Relaxed structures: Fd-3m C(111) on Fm-3m K2Se(111)

13 cells of C(111) on 3 of K2Se(111), with [3-41] along [1-21]; the film is strained by +3.1% and +3.1% in the plane and −0.3% along its normal. The learned potential PET-MAD placed the film on the substrate, for up to three pairs of terminations. DFT then relaxed up to 6 Å on each side of the interface, with the rest of the substrate held and the rest of the film rigid, and the same atoms of each slab alone.

The interface (C182H13K30Se15), relaxed in r2SCAN+rVV10:
240
Lattice="0 9.3523 0 -8.0993 -4.6761 0 0 0 50.4" pbc="T T F"
K -5.401 -3.112 6.878
K -2.702 1.564 6.878
K -0.002 6.24 6.878
Se -2.699 -1.555 7.954
Se -5.399 3.121 7.954
Se 0 3.121 7.954
K -8.094 -4.668 9.085
K -5.394 0.008 9.085
K -2.694 4.685 9.085
K -2.7 -1.559 11.273
K -5.4 3.117 11.273
K 0 3.117 11.273
Se -5.4 0 12.375
Se 0 0 12.375
Se -2.7 4.676 12.375
K -5.4 -3.117 13.478
K -2.7 1.559 13.478
K 0 6.235 13.478
K -5.4 0 15.682
K 0 0 15.682
K -2.7 4.676 15.682
Se -5.4 -3.117 16.784
Se -2.7 1.559 16.784
Se 0 6.235 16.784
K -2.7 -1.559 17.886
K -5.4 3.117 17.886
K 0 3.117 17.886
K -5.4 -3.117 20.091
K -2.7 1.559 20.091
K 0 6.235 20.091
Se -2.7 -1.559 21.193
Se -5.4 3.117 21.193
Se 0 3.117 21.193
K -0.009 9.341 21.992
K -5.373 -0.022 22.248
K -2.728 4.689 22.253
K -0.05 3.058 24.581
K -5.493 3.036 24.714
K -2.637 7.74 24.863
Se -5.428 -0.125 25.382
Se -2.749 4.581 25.389
K -8.076 0.966 26.891
K -3.143 1.692 26.865
K -5.164 6.271 26.86
Se -0.127 9.081 27.152
C -0.158 9.038 29.173
C -7.634 -2.477 29.31
C -5.146 -1.754 29.298
C -2.656 -1.036 29.301
C -7.015 0.035 29.297
C -4.523 0.761 29.301
C -2.026 1.48 29.312
C -6.392 2.556 29.3
C -3.9 3.278 29.252
C -1.406 3.995 29.262
C -5.769 5.075 29.306
C -3.28 5.796 29.279
C -0.791 6.515 29.32
C -2.861 4.357 29.54
C -6.599 -1.394 29.594
C -4.112 -0.677 29.58
C -5.974 1.116 29.598
C -3.486 1.844 29.609
C -0.989 2.559 29.572
C -5.353 3.636 29.577
C -0.373 5.072 29.611
C -4.727 6.155 29.614
C -2.241 6.876 29.591
C -7.212 -3.906 29.674
C -1.626 0.046 29.665
C -7.843 2.906 29.665
C -2.86 4.364 31.239
C -7.231 -3.92 31.258
C -6.603 -1.399 31.259
C -4.105 -0.675 31.26
C -1.609 0.037 31.254
C -5.981 1.126 31.258
C -3.483 1.842 31.251
C -0.988 2.552 31.255
C -7.848 2.933 31.257
C -5.367 3.639 31.254
C -0.369 5.085 31.253
C -4.734 6.157 31.255
C -2.235 6.885 31.257
C -6.189 -2.837 31.749
C -3.692 -2.114 31.742
C -8.053 -1.036 31.741
C -5.563 -0.314 31.741
C -3.066 0.403 31.745
C -7.434 1.488 31.746
C -4.94 2.201 31.741
C -2.445 2.923 31.732
C -4.319 4.718 31.733
C -1.822 5.443 31.737
C -0.578 1.118 31.755
C -6.81 4.002 31.756
C -1.2 7.958 31.756
C -6.186 -2.834 33.293
C -3.694 -2.115 33.293
C -8.055 -1.035 33.293
C -5.563 -0.316 33.293
C -3.071 0.403 33.293
C -0.579 1.123 33.293
C -7.432 1.483 33.293
C -4.94 2.202 33.293
C -2.448 2.921 33.293
C -6.809 4 33.293
C -4.317 4.72 33.293
C -1.825 5.439 33.293
C -1.202 7.957 33.293
C -7.64 -2.474 33.805
C -5.148 -1.755 33.805
C -2.656 -1.035 33.805
C -7.017 0.044 33.805
C -4.525 0.763 33.805
C -2.033 1.482 33.805
C -6.394 2.562 33.805
C -3.902 3.281 33.805
C -1.41 4 33.805
C -5.771 5.08 33.805
C -3.279 5.799 33.805
C -0.787 6.518 33.805
C -0.164 9.036 33.805
C -7.64 -2.474 35.341
C -5.148 -1.755 35.341
C -2.656 -1.035 35.341
C -7.017 0.044 35.341
C -4.525 0.763 35.341
C -2.033 1.482 35.341
C -6.394 2.562 35.341
C -3.902 3.281 35.341
C -1.41 4 35.341
C -5.771 5.08 35.341
C -3.279 5.799 35.341
C -0.787 6.518 35.341
C -0.164 9.036 35.341
C -7.225 -3.913 35.853
C -6.602 -1.395 35.853
C -4.109 -0.676 35.853
C -1.617 0.044 35.853
C -5.979 1.123 35.853
C -3.486 1.842 35.853
C -0.994 2.562 35.853
C -7.848 2.921 35.853
C -5.356 3.641 35.853
C -2.864 4.36 35.853
C -0.371 5.08 35.853
C -4.732 6.159 35.853
C -2.24 6.878 35.853
C -7.225 -3.913 37.389
C -6.602 -1.395 37.389
C -4.109 -0.676 37.389
C -1.617 0.044 37.389
C -5.979 1.123 37.389
C -3.486 1.842 37.389
C -0.994 2.562 37.389
C -7.848 2.921 37.389
C -5.356 3.641 37.389
C -2.864 4.36 37.389
C -0.371 5.08 37.389
C -4.732 6.159 37.389
C -2.24 6.878 37.389
C -6.186 -2.834 37.901
C -3.694 -2.115 37.901
C -8.055 -1.035 37.901
C -5.563 -0.316 37.901
C -3.071 0.403 37.901
C -0.579 1.123 37.901
C -7.432 1.483 37.901
C -4.94 2.202 37.901
C -2.448 2.921 37.901
C -6.809 4 37.901
C -4.317 4.72 37.901
C -1.825 5.439 37.901
C -1.202 7.957 37.901
C -6.186 -2.834 39.433
C -3.694 -2.115 39.433
C -8.055 -1.036 39.433
C -5.563 -0.316 39.433
C -3.071 0.403 39.433
C -0.579 1.122 39.433
C -7.432 1.482 39.433
C -4.94 2.202 39.433
C -2.448 2.921 39.433
C -6.809 4 39.433
C -4.317 4.719 39.433
C -1.825 5.439 39.433
C -1.202 7.957 39.433
C -7.64 -2.474 39.944
C -5.148 -1.755 39.944
C -2.656 -1.035 39.944
C -7.017 0.044 39.944
C -4.525 0.763 39.944
C -2.033 1.483 39.944
C -6.394 2.562 39.944
C -3.902 3.281 39.944
C -1.41 4.001 39.944
C -5.771 5.08 39.944
C -3.279 5.799 39.944
C -0.787 6.519 39.944
C -0.164 9.036 39.944
C -7.64 -2.475 41.482
C -5.148 -1.755 41.482
C -2.656 -1.036 41.482
C -7.017 0.043 41.482
C -4.525 0.763 41.482
C -2.033 1.482 41.482
C -6.394 2.561 41.482
C -3.902 3.281 41.482
C -1.41 4 41.482
C -5.771 5.079 41.482
C -3.279 5.798 41.482
C -0.787 6.518 41.482
C -0.164 9.036 41.482
C -7.224 -3.913 41.964
C -6.601 -1.395 41.964
C -4.109 -0.676 41.964
C -1.617 0.044 41.964
C -5.978 1.123 41.964
C -3.486 1.842 41.964
C -0.994 2.562 41.964
C -7.847 2.921 41.964
C -5.355 3.641 41.964
C -2.863 4.36 41.964
C -0.371 5.08 41.964
C -4.732 6.159 41.964
C -2.24 6.878 41.964
H -7.224 -3.914 43.062
H -6.601 -1.396 43.062
H -4.109 -0.677 43.062
H -1.617 0.043 43.062
H -5.978 1.122 43.062
H -3.486 1.841 43.062
H -0.994 2.561 43.062
H -7.847 2.92 43.062
H -5.355 3.64 43.062
H -2.863 4.359 43.062
H -0.371 5.079 43.062
H -4.732 6.158 43.062
H -2.24 6.877 43.062

The strained slab of Fd-3m C(111) alone (C182H13), relaxed in r2SCAN+rVV10:
195
Lattice="0 9.3523 0 -8.0993 -4.6761 0 0 0 26.88" pbc="T T F"
C -7.669 -2.522 6.628
C -5.177 -1.8 6.633
C -2.685 -1.08 6.628
C -7.047 -0.001 6.632
C -4.554 0.718 6.631
C -2.062 1.437 6.63
C -6.423 2.516 6.63
C -3.931 3.235 6.63
C -1.439 3.953 6.628
C -5.801 5.033 6.63
C -3.308 5.753 6.629
C -0.817 6.474 6.629
C -0.194 8.991 6.628
C -7.254 -3.959 6.899
C -6.632 -1.441 6.9
C -4.138 -0.721 6.9
C -1.647 -0.002 6.9
C -6.008 1.078 6.9
C -3.515 1.797 6.901
C -1.023 2.515 6.9
C -7.877 2.877 6.9
C -5.385 3.595 6.9
C -2.892 4.314 6.898
C -0.402 5.035 6.899
C -4.762 6.112 6.899
C -2.27 6.833 6.899
C -7.252 -3.959 8.568
C -6.628 -1.441 8.568
C -4.137 -0.722 8.568
C -1.644 -0.003 8.567
C -6.006 1.077 8.568
C -3.513 1.797 8.566
C -1.024 2.515 8.568
C -7.874 2.876 8.568
C -5.382 3.595 8.567
C -2.891 4.313 8.567
C -0.4 5.034 8.568
C -4.76 6.112 8.567
C -2.268 6.832 8.568
C -6.212 -2.88 9.056
C -8.083 -1.081 9.055
C -5.59 -0.361 9.057
C -3.098 0.359 9.054
C -0.606 1.077 9.055
C -7.459 1.437 9.056
C -4.966 2.157 9.054
C -2.475 2.876 9.057
C -6.835 3.955 9.055
C -4.343 4.674 9.055
C -1.853 5.393 9.056
C -3.722 7.192 9.056
C -1.229 7.911 9.055
C -6.213 -2.879 10.606
C -8.082 -1.081 10.606
C -5.59 -0.361 10.606
C -3.097 0.358 10.606
C -0.605 1.078 10.606
C -7.459 1.437 10.606
C -4.966 2.157 10.606
C -2.474 2.876 10.606
C -6.836 3.955 10.606
C -4.343 4.675 10.606
C -1.851 5.394 10.606
C -3.72 7.193 10.606
C -1.228 7.912 10.606
C -7.666 -2.519 11.117
C -5.174 -1.8 11.117
C -2.682 -1.081 11.117
C -7.043 -0.001 11.117
C -4.551 0.718 11.117
C -2.059 1.437 11.117
C -6.42 2.517 11.117
C -3.928 3.236 11.117
C -1.436 3.955 11.117
C -5.797 5.035 11.117
C -3.305 5.754 11.117
C -0.813 6.473 11.117
C -0.19 8.991 11.117
C -7.666 -2.519 12.653
C -5.174 -1.8 12.653
C -2.682 -1.081 12.653
C -7.043 -0.001 12.653
C -4.551 0.718 12.653
C -2.059 1.437 12.653
C -6.42 2.517 12.653
C -3.928 3.236 12.653
C -1.436 3.955 12.653
C -5.797 5.035 12.653
C -3.305 5.754 12.653
C -0.813 6.473 12.653
C -0.19 8.991 12.653
C -7.251 -3.958 13.165
C -6.628 -1.44 13.165
C -4.136 -0.721 13.165
C -1.644 -0.001 13.165
C -6.005 1.078 13.165
C -3.513 1.797 13.165
C -1.021 2.517 13.165
C -7.874 2.876 13.165
C -5.382 3.596 13.165
C -2.89 4.315 13.165
C -0.398 5.035 13.165
C -4.759 6.114 13.165
C -2.267 6.833 13.165
C -7.251 -3.958 14.701
C -6.628 -1.44 14.701
C -4.136 -0.721 14.701
C -1.644 -0.001 14.701
C -6.005 1.078 14.701
C -3.513 1.797 14.701
C -1.021 2.517 14.701
C -7.874 2.876 14.701
C -5.382 3.596 14.701
C -2.89 4.315 14.701
C -0.398 5.035 14.701
C -4.759 6.114 14.701
C -2.267 6.833 14.701
C -6.213 -2.879 15.213
C -8.082 -1.081 15.213
C -5.59 -0.361 15.213
C -3.097 0.358 15.213
C -0.605 1.078 15.213
C -7.459 1.437 15.213
C -4.966 2.157 15.213
C -2.474 2.876 15.213
C -6.836 3.955 15.213
C -4.343 4.675 15.213
C -1.851 5.394 15.213
C -3.72 7.193 15.213
C -1.228 7.912 15.213
C -6.212 -2.879 16.745
C -8.082 -1.081 16.745
C -5.59 -0.362 16.745
C -3.097 0.358 16.745
C -0.605 1.077 16.745
C -7.459 1.437 16.745
C -4.966 2.156 16.745
C -2.474 2.876 16.745
C -6.835 3.955 16.745
C -4.343 4.674 16.745
C -1.851 5.394 16.745
C -3.72 7.192 16.745
C -1.228 7.912 16.745
C -7.666 -2.519 17.256
C -5.174 -1.8 17.256
C -2.682 -1.08 17.256
C -7.043 -0.001 17.256
C -4.551 0.718 17.256
C -2.059 1.438 17.256
C -6.42 2.517 17.256
C -3.928 3.236 17.256
C -1.436 3.955 17.256
C -5.797 5.035 17.256
C -3.305 5.754 17.256
C -0.813 6.473 17.256
C -0.19 8.991 17.256
C -7.666 -2.52 18.794
C -5.174 -1.8 18.794
C -2.682 -1.081 18.794
C -7.043 -0.002 18.794
C -4.551 0.718 18.794
C -2.059 1.437 18.794
C -6.42 2.516 18.794
C -3.928 3.235 18.794
C -1.436 3.955 18.794
C -5.797 5.034 18.794
C -3.305 5.753 18.794
C -0.813 6.473 18.794
C -0.19 8.991 18.794
C -7.251 -3.958 19.276
C -6.628 -1.44 19.276
C -4.136 -0.721 19.276
C -1.643 -0.001 19.276
C -6.005 1.078 19.276
C -3.513 1.797 19.276
C -1.02 2.517 19.276
C -7.874 2.876 19.276
C -5.381 3.596 19.276
C -2.889 4.315 19.276
C -0.397 5.035 19.276
C -4.758 6.114 19.276
C -2.266 6.833 19.276
H -7.251 -3.959 20.374
H -6.628 -1.441 20.374
H -4.136 -0.722 20.374
H -1.643 -0.003 20.374
H -6.005 1.077 20.374
H -3.513 1.796 20.374
H -1.02 2.515 20.374
H -7.874 2.875 20.374
H -5.381 3.595 20.374
H -2.889 4.314 20.374
H -0.397 5.033 20.374
H -4.758 6.112 20.374
H -2.266 6.832 20.374
